Relaxed structures: P42/mnm RuO2(100) on Fd-3m HfW2(110)

3 cells of RuO2(100) on 1 of HfW2(110), with [01-1] along [1-10]; the film is strained by −0.8% and −2.4% in the plane and +2.0% along its normal. The learned potential PET-MAD placed the film on the substrate, for up to three pairs of terminations. DFT then relaxed up to 6 Å on each side of the interface, with the rest of the substrate held and the rest of the film rigid, and the same atoms of each slab alone.

The interface (10 Hf, 36 O, 18 Ru and 20 W atoms), relaxed in r2SCAN+rVV10:
84
Lattice="5.3444 0 0 0 7.5581 0 0 0 40.32" pbc="T T F"
W 1.34 4.725 7.335
W 4.012 4.725 7.338
Hf 0.001 1.947 7.415
Hf 2.67 7.497 7.415
W 2.676 2.828 8.493
W 0.001 6.617 8.492
W 1.336 0.944 9.886
W 4.008 0.945 9.887
Hf 0.002 3.809 9.891
Hf 2.672 5.635 9.891
W 2.673 2.828 11.253
W 0 6.619 11.253
Hf 2.672 0 12.572
Hf 0 1.89 12.572
W 1.336 4.724 12.572
W 4.008 4.724 12.572
W 2.672 2.834 13.909
W 0 6.613 13.909
W 1.333 0.952 15.237
Hf 2.677 5.659 15.235
W 4.005 0.948 15.25
Hf 0.009 3.785 15.276
W 5.34 6.631 16.597
W 2.678 2.78 16.653
Hf 2.647 7.514 17.821
Hf 0.041 1.945 17.933
W 3.953 4.76 17.882
W 1.41 4.766 17.956
O 4.57 3.473 19.301
W 5.136 6.673 19.316
W 2.824 2.573 19.403
O 2.638 0.673 19.799
O 0.943 5.229 19.87
Ru 2.718 6.042 20.4
Ru 0.813 3.362 20.511
Ru 4.605 1.126 20.64
O 2.708 3.987 21.093
O 4.435 6.689 21.227
O 0.818 1.66 21.528
O 5.216 4.163 22.122
O 1.715 6.641 22.065
O 3.46 1.64 22.177
Ru 3.604 3.431 22.94
Ru 0.076 5.92 22.93
Ru 1.85 0.872 22.957
O 0.213 0.135 23.784
O 1.983 2.67 23.786
O 3.767 5.214 23.763
O 2.892 0.138 24.345
O 1.104 5.182 24.335
O 4.643 2.686 24.355
Ru 4.48 0.913 25.206
Ru 0.911 3.431 25.205
Ru 2.698 5.95 25.206
O 0.711 1.685 26.115
O 2.492 4.204 26.115
O 4.274 6.723 26.115
O 3.381 1.691 26.564
O 5.162 4.21 26.564
O 1.599 6.729 26.564
Ru 1.821 0.893 27.482
Ru 3.603 3.412 27.482
Ru 0.04 5.931 27.482
O 0.24 0.122 28.362
O 2.022 2.641 28.362
O 3.803 5.161 28.362
O 2.913 0.123 28.884
O 4.694 2.643 28.884
O 1.131 5.162 28.884
Ru 4.506 0.886 29.772
Ru 0.944 3.405 29.772
Ru 2.725 5.924 29.772
O 0.763 1.643 30.642
O 2.544 4.163 30.642
O 4.325 6.682 30.642
O 3.45 1.63 31.209
O 5.232 4.149 31.209
O 1.669 6.669 31.209
Ru 1.77 0.93 32.061
Ru 3.552 3.449 32.061
Ru 5.333 5.969 32.061
O 0.406 0.005 32.99
O 2.188 2.524 32.99
O 3.969 5.043 32.99

The strained slab of P42/mnm RuO2(100) alone (36 O and 18 Ru atoms), relaxed in r2SCAN+rVV10:
54
Lattice="5.3444 0 0 0 7.5581 0 0 0 26.88" pbc="T T F"
O 3.128 0.037 6.778
O 4.91 2.556 6.778
O 1.347 5.076 6.778
Ru 4.474 0.975 7.728
Ru 0.912 3.494 7.728
Ru 2.693 6.013 7.728
O 0.815 1.672 8.575
O 2.597 4.191 8.575
O 4.378 6.711 8.575
O 3.47 1.686 9.151
O 5.252 4.205 9.151
O 1.689 6.725 9.151
Ru 1.866 0.93 10.014
Ru 3.647 3.449 10.014
Ru 0.085 5.968 10.014
O 0.261 0.175 10.892
O 2.043 2.694 10.892
O 3.824 5.214 10.892
O 2.929 0.175 11.426
O 4.711 2.695 11.426
O 1.148 5.214 11.426
Ru 4.515 0.944 12.308
Ru 0.953 3.464 12.308
Ru 2.734 5.983 12.308
O 0.751 1.719 13.211
O 2.532 4.238 13.211
O 4.314 6.758 13.211
O 3.421 1.725 13.66
O 5.202 4.245 13.66
O 1.639 6.764 13.66
Ru 1.861 0.927 14.578
Ru 3.643 3.447 14.578
Ru 0.08 5.966 14.578
O 0.28 0.156 15.458
O 2.061 2.676 15.458
O 3.843 5.195 15.458
O 2.953 0.158 15.98
O 4.734 2.677 15.98
O 1.171 5.196 15.98
Ru 4.546 0.92 16.868
Ru 0.983 3.439 16.868
Ru 2.765 5.959 16.868
O 0.802 1.678 17.738
O 2.584 4.197 17.738
O 4.365 6.716 17.738
O 3.49 1.664 18.305
O 5.271 4.184 18.305
O 1.708 6.703 18.305
Ru 1.81 0.964 19.157
Ru 3.591 3.483 19.157
Ru 0.028 6.003 19.157
O 0.446 0.039 20.086
O 2.227 2.558 20.086
O 4.009 5.078 20.086

The interface (10 Hf, 36 O, 18 Ru and 20 W atoms), relaxed in r2SCAN+rVV10:
84
Lattice="5.3444 0 0 0 7.5581 0 0 0 40.32" pbc="T T F"
W 2.672 2.887 6.897
W 1.323 0.93 7.97
W 4.029 0.934 7.973
Hf 0.001 3.698 8.074
Hf 2.674 5.603 8.082
W 0.004 6.622 9.186
W 2.673 2.845 9.36
Hf 2.672 0.001 10.603
Hf 0.001 1.856 10.627
W 1.324 4.751 10.647
W 4.021 4.752 10.648
W 2.673 2.84 11.993
W 0 6.621 11.983
W 1.336 0.945 13.313
W 4.008 0.945 13.313
Hf 0 3.779 13.313
Hf 2.672 5.669 13.313
W 2.666 2.833 14.661
W 0.007 6.619 14.653
Hf 2.673 0.018 16.004
Hf 5.337 1.89 16.009
W 1.339 4.708 16.015
W 4.018 4.713 16
W 0.013 6.65 17.313
W 2.617 2.842 17.401
W 3.98 0.993 18.549
Hf 2.758 5.62 18.578
W 1.258 0.955 18.726
Hf 5.244 3.712 18.719
O 1.025 6.496 19.163
O 4.336 5.216 19.901
O 2.852 0.913 20.263
W 2.402 2.955 20.643
Ru 4.826 1.607 20.796
Ru 0.868 5.119 20.803
Ru 3.053 6.45 21.178
O 1.102 2.191 21.786
O 2.661 4.598 21.772
O 4.72 7.302 21.85
O 3.514 2.315 22.31
O 0.057 4.728 22.502
O 1.933 7.237 22.55
Ru 2.059 1.412 23.432
Ru 3.82 3.963 23.433
Ru 0.273 6.511 23.366
O 0.457 0.68 24.279
O 2.222 3.198 24.273
O 4.012 5.741 24.254
O 3.136 0.692 24.79
O 4.91 3.212 24.771
O 1.336 5.726 24.771
Ru 4.707 1.466 25.67
Ru 1.14 3.988 25.659
Ru 2.925 6.502 25.663
O 0.934 2.24 26.577
O 2.716 4.759 26.577
O 4.497 7.278 26.577
O 3.604 2.246 27.026
O 0.041 4.765 27.026
O 1.823 7.284 27.026
Ru 2.044 1.448 27.944
Ru 3.826 3.967 27.944
Ru 0.263 6.487 27.944
O 0.463 0.677 28.824
O 2.244 3.196 28.824
O 4.026 5.716 28.824
O 3.136 0.678 29.346
O 4.917 3.197 29.346
O 1.355 5.717 29.346
Ru 4.729 1.44 30.234
Ru 1.167 3.96 30.234
Ru 2.948 6.479 30.234
O 0.986 2.198 31.104
O 2.767 4.718 31.104
O 4.549 7.237 31.104
O 3.673 2.185 31.671
O 0.11 4.704 31.671
O 1.892 7.224 31.671
Ru 1.993 1.485 32.523
Ru 3.775 4.004 32.523
Ru 0.212 6.523 32.523
O 0.629 0.56 33.451
O 2.411 3.079 33.451
O 4.192 5.598 33.451

The interface (10 Hf, 36 O, 18 Ru and 20 W atoms), relaxed in r2SCAN+rVV10:
84
Lattice="5.3444 0 0 0 7.5581 0 0 0 40.32" pbc="T T F"
W 2.681 2.999 7.001
W 0.002 6.454 6.997
W 1.341 0.943 8.055
W 4.011 0.941 8.059
Hf 0.003 3.764 8.204
Hf 2.675 5.682 8.201
W 2.675 2.846 9.465
W 0.002 6.604 9.466
Hf 2.672 0.003 10.779
Hf 0 1.887 10.78
W 1.336 4.724 10.841
W 4.009 4.724 10.842
W 2.672 2.834 12.157
W 0 6.613 12.157
W 1.336 0.945 13.493
W 4.008 0.945 13.493
Hf 0 3.779 13.493
Hf 2.672 5.669 13.493
W 2.671 2.826 14.845
W 5.343 6.612 14.833
Hf 2.667 0.03 16.152
Hf 5.333 1.884 16.197
W 1.322 4.706 16.178
W 4.006 4.705 16.194
W 2.655 2.775 17.54
W 5.336 6.676 17.479
Hf 2.622 5.659 18.648
W 1.341 0.897 18.868
W 4.009 0.923 18.878
Hf 0.049 3.819 18.878
O 2.762 7.32 19.871
O 5.301 2.006 20.027
O 1.538 4.63 20.064
Ru 1.774 2.688 20.884
Ru 5.236 0.048 21.055
Ru 3.468 5.209 21.058
O 3.421 3.381 21.696
O 1.556 0.907 21.801
O 5.126 5.872 21.81
O 4.216 0.907 22.423
O 0.71 3.379 22.408
O 2.39 5.958 22.462
Ru 4.418 2.658 23.243
Ru 2.578 0.164 23.258
Ru 0.834 5.152 23.287
O 2.784 1.934 24.126
O 4.561 4.415 24.136
O 0.984 6.946 24.138
O 0.112 1.909 24.666
O 1.9 4.425 24.676
O 3.663 6.959 24.655
Ru 5.253 0.162 25.545
Ru 1.701 2.677 25.549
Ru 3.477 5.2 25.544
O 1.491 0.934 26.453
O 3.273 3.453 26.453
O 5.054 5.972 26.453
O 4.161 0.94 26.901
O 0.598 3.459 26.901
O 2.38 5.979 26.901
Ru 2.602 0.142 27.819
Ru 4.383 2.661 27.819
Ru 0.82 5.181 27.819
O 2.802 1.89 28.699
O 4.583 4.41 28.699
O 1.02 6.929 28.699
O 0.13 1.892 29.222
O 1.912 4.411 29.222
O 3.693 6.93 29.222
Ru 5.287 0.135 30.11
Ru 1.724 2.654 30.11
Ru 3.505 5.173 30.11
O 1.543 0.892 30.979
O 3.324 3.412 30.979
O 5.106 5.931 30.979
O 4.23 0.879 31.547
O 0.667 3.398 31.547
O 2.449 5.918 31.547
Ru 2.55 0.179 32.398
Ru 4.332 2.698 32.398
Ru 0.769 5.218 32.398
O 2.968 1.773 33.327
O 4.749 4.292 33.327
O 1.186 6.812 33.327
